Relaxed structures: Fm-3m Ni(100) on C2/c BiVO4(010)

4 cells of Ni(100) on 1 of BiVO4(010), with [01-1] along [001]; the film is strained by +4.3% and +4.2% in the plane and −4.7% along its normal. The learned potential PET-MAD placed the film on the substrate, for up to three pairs of terminations. DFT then relaxed up to 6 Å on each side of the interface, with the rest of the substrate held and the rest of the film rigid, and the same atoms of each slab alone.

The interface (8 Bi, 28 Ni, 32 O and 8 V atoms), relaxed in r2SCAN+rVV10:
76
Lattice="5.1104 0 0 0.0016 5.1177 0 0 0 48" pbc="T T F"
O 2.406 1.825 7.214
O 0.123 3.327 7.243
V 1.275 2.559 8.169
Bi 3.843 5.098 8.2
O 0.452 1.229 9.055
O 2.111 3.873 9.067
O 3.075 1.259 10.012
O 4.592 3.86 10.013
Bi 1.28 0.001 10.915
V 3.83 2.558 10.912
O 5.068 1.871 11.852
O 2.597 3.245 11.857
O 2.556 0.724 12.943
O 0.001 4.394 12.943
V 3.833 0 13.86
Bi 1.278 2.559 13.864
O 4.546 1.271 14.781
O 3.121 3.847 14.781
O 1.991 1.271 15.849
O 0.566 3.847 15.849
V 1.278 0 16.771
Bi 3.834 2.559 16.766
O 0.001 0.724 17.687
O 2.556 4.394 17.687
O 2.555 1.835 18.726
O 0.001 3.282 18.726
Bi 3.833 0 19.647
V 1.278 2.559 19.642
O 0.565 1.288 20.563
O 1.992 3.83 20.563
O 3.12 1.288 21.631
O 4.547 3.829 21.631
Bi 1.278 0 22.548
V 3.834 2.559 22.553
O 0 1.835 23.469
O 2.557 3.282 23.469
O 2.57 0.726 24.5
O 5.111 4.375 24.521
V 3.829 0.002 25.423
Bi 1.26 2.565 25.417
O 4.567 1.252 26.354
O 3.089 3.896 26.369
O 0.556 3.751 27.387
O 1.994 1.285 27.459
V 1.125 0.015 28.239
Bi 3.769 2.559 28.379
O 4.797 0.632 29.016
O 2.228 4.475 29.426
Ni 2.275 0.685 30.84
Ni 2.261 3.133 30.834
Ni 4.818 0.657 30.904
Ni 4.79 3.161 31.003
Ni 1.005 1.901 32.527
Ni 3.516 1.9 32.529
Ni 0.987 4.474 32.515
Ni 3.533 4.476 32.522
Ni 2.26 0.626 34.172
Ni 4.815 0.625 34.174
Ni 2.256 3.194 34.169
Ni 4.815 3.189 34.172
Ni 0.981 1.908 35.817
Ni 3.536 1.908 35.817
Ni 0.982 4.467 35.817
Ni 3.537 4.467 35.817
Ni 2.258 0.629 37.47
Ni 4.813 0.629 37.47
Ni 2.259 3.188 37.47
Ni 4.814 3.188 37.47
Ni 0.981 1.908 39.124
Ni 3.536 1.908 39.124
Ni 0.982 4.467 39.124
Ni 3.537 4.467 39.124
Ni 2.258 0.629 40.777
Ni 4.813 0.629 40.777
Ni 2.259 3.188 40.777
Ni 4.814 3.188 40.777

The slab of C2/c BiVO4(010) alone (8 Bi, 32 O and 8 V atoms), relaxed in r2SCAN+rVV10:
48
Lattice="5.1104 0 0 0.0016 5.1177 0 0 0 35.84" pbc="T T F"
O 2.406 1.825 6.894
O 0.123 3.327 6.923
V 1.275 2.559 7.85
Bi 3.843 5.098 7.881
O 0.452 1.229 8.736
O 2.111 3.873 8.747
O 3.075 1.259 9.692
O 4.592 3.86 9.693
Bi 1.28 0.001 10.595
V 3.83 2.558 10.592
O 5.068 1.871 11.532
O 2.597 3.245 11.537
O 2.556 0.724 12.624
O 0.001 4.394 12.624
V 3.833 0 13.54
Bi 1.278 2.559 13.545
O 4.546 1.271 14.462
O 3.121 3.847 14.462
O 1.991 1.271 15.529
O 0.566 3.847 15.529
Bi 3.834 2.559 16.446
V 1.278 0 16.451
O 0.001 0.724 17.367
O 2.556 4.394 17.367
O 2.555 1.835 18.406
O 0.001 3.282 18.406
Bi 3.833 0 19.327
V 1.278 2.559 19.322
O 0.565 1.288 20.244
O 1.992 3.83 20.244
O 3.12 1.288 21.312
O 4.547 3.829 21.312
Bi 1.278 0 22.228
V 3.834 2.559 22.233
O 0 1.835 23.149
O 2.557 3.282 23.149
O 5.071 4.43 24.226
O 2.595 0.686 24.253
V 3.847 0.012 25.181
Bi 1.268 2.571 25.181
O 4.572 1.321 26.064
O 3.069 3.83 26.094
O 0.434 3.867 26.985
O 2.072 1.398 27.096
V 1.284 0.008 27.933
Bi 3.786 2.669 27.898
O 2.463 4.297 28.82
O 0.168 0.652 28.933

The strained slab of Fm-3m Ni(100) alone (28 Ni atoms), relaxed in r2SCAN+rVV10:
28
Lattice="5.1104 0 0 0.0016 5.1177 0 0 0 23.04" pbc="T T F"
Ni 1.935 1.575 6.63
Ni 4.491 1.575 6.63
Ni 1.936 4.134 6.63
Ni 4.492 4.134 6.63
Ni 0.657 0.295 8.198
Ni 3.213 0.295 8.198
Ni 0.658 2.854 8.198
Ni 3.213 2.854 8.198
Ni 1.935 1.575 9.87
Ni 4.491 1.575 9.87
Ni 1.936 4.134 9.87
Ni 4.491 4.134 9.87
Ni 0.657 0.295 11.52
Ni 3.213 0.295 11.52
Ni 0.658 2.854 11.52
Ni 3.213 2.854 11.52
Ni 1.935 1.575 13.174
Ni 4.491 1.575 13.174
Ni 1.936 4.134 13.174
Ni 4.492 4.134 13.174
Ni 0.657 0.295 14.827
Ni 3.213 0.295 14.827
Ni 0.658 2.854 14.827
Ni 3.213 2.854 14.827
Ni 1.935 1.575 16.481
Ni 4.491 1.575 16.481
Ni 1.936 4.134 16.481
Ni 4.492 4.134 16.481

The interface (8 Bi, 28 Ni, 32 O and 8 V atoms), relaxed in r2SCAN+rVV10:
76
Lattice="5.1104 0 0 0.0016 5.1177 0 0 0 48" pbc="T T F"
O 2.017 1.145 7.222
O 0.517 3.979 7.227
V 1.276 0.001 8.165
Bi 3.841 2.563 8.198
O 5.075 0.831 9.07
O 2.606 4.291 9.051
O 2.585 1.801 10.01
O 5.09 3.321 10.003
V 1.279 2.558 10.905
Bi 3.837 5.117 10.907
O 1.96 3.794 11.845
O 0.594 1.327 11.851
O 3.12 1.288 12.953
O 4.547 3.829 12.953
Bi 1.278 0 13.87
V 3.834 2.559 13.875
O 0 1.835 14.791
O 2.557 3.282 14.791
O 2.556 0.724 15.83
O 0.001 4.394 15.83
V 3.833 0 16.746
Bi 1.278 2.559 16.751
O 4.546 1.271 17.668
O 3.121 3.847 17.668
O 1.991 1.271 18.735
O 0.566 3.847 18.735
V 1.278 0 19.657
Bi 3.834 2.559 19.652
O 0.001 0.724 20.573
O 2.556 4.394 20.573
O 2.555 1.835 21.612
O 0.001 3.282 21.612
Bi 3.833 0 22.533
V 1.278 2.559 22.528
O 0.565 1.288 23.45
O 1.992 3.83 23.45
O 3.096 1.288 24.519
O 4.556 3.822 24.501
Bi 1.286 0.017 25.414
V 3.838 2.563 25.422
O 5.092 1.816 26.35
O 2.613 3.307 26.369
O 2.471 0.723 27.378
O 0.018 4.394 27.438
V 3.859 0.146 28.221
Bi 1.289 2.618 28.367
O 4.478 1.577 29.008
O 3.216 4.163 29.413
Ni 1.881 4.128 30.824
Ni 4.547 4.113 30.829
Ni 4.52 1.568 30.896
Ni 1.91 1.596 30.994
Ni 0.651 0.268 32.517
Ni 3.22 0.286 32.506
Ni 0.651 2.872 32.52
Ni 3.223 2.856 32.514
Ni 1.938 1.571 34.163
Ni 4.489 1.569 34.164
Ni 1.944 4.134 34.16
Ni 4.491 4.129 34.163
Ni 0.659 0.292 35.807
Ni 3.214 0.292 35.807
Ni 0.66 2.851 35.807
Ni 3.215 2.851 35.807
Ni 1.937 1.572 37.461
Ni 4.492 1.572 37.461
Ni 1.938 4.13 37.461
Ni 4.493 4.13 37.461
Ni 0.659 0.292 39.115
Ni 3.214 0.292 39.115
Ni 0.66 2.851 39.115
Ni 3.215 2.851 39.115
Ni 1.937 1.572 40.768
Ni 4.492 1.572 40.768
Ni 1.938 4.13 40.768
Ni 4.493 4.13 40.768

The slab of C2/c BiVO4(010) alone (8 Bi, 32 O and 8 V atoms), relaxed in r2SCAN+rVV10:
48
Lattice="5.1104 0 0 0.0016 5.1177 0 0 0 35.84" pbc="T T F"
O 2.017 1.145 6.862
O 0.517 3.979 6.866
V 1.276 0.001 7.804
Bi 3.841 2.563 7.837
O 5.075 0.831 8.71
O 2.606 4.291 8.69
O 2.585 1.801 9.649
O 5.09 3.321 9.642
V 1.279 2.558 10.545
Bi 3.837 5.117 10.547
O 0.594 1.327 11.491
O 1.96 3.794 11.485
O 3.12 1.288 12.592
O 4.547 3.829 12.592
Bi 1.278 0 13.509
V 3.834 2.559 13.514
O 0 1.835 14.43
O 2.557 3.282 14.43
O 2.556 0.724 15.469
O 0.001 4.394 15.469
V 3.833 0 16.385
Bi 1.278 2.559 16.39
O 4.546 1.271 17.307
O 3.121 3.847 17.307
O 1.991 1.271 18.375
O 0.566 3.847 18.375
V 1.278 0 19.297
Bi 3.834 2.559 19.291
O 0.001 0.724 20.212
O 2.556 4.394 20.212
O 2.555 1.835 21.251
O 0.001 3.282 21.251
Bi 3.833 0 22.172
V 1.278 2.559 22.167
O 0.565 1.288 23.089
O 1.992 3.83 23.089
O 3.15 1.324 24.189
O 4.515 3.795 24.209
Bi 1.286 0.013 25.14
V 3.843 2.548 25.141
O 0.042 1.812 26.025
O 2.539 3.326 26.051
O 2.567 0.848 26.951
O 0.104 4.317 27.031
Bi 1.373 2.605 27.853
V 3.836 5.108 27.885
O 3.022 3.928 28.776
O 4.493 1.104 28.88
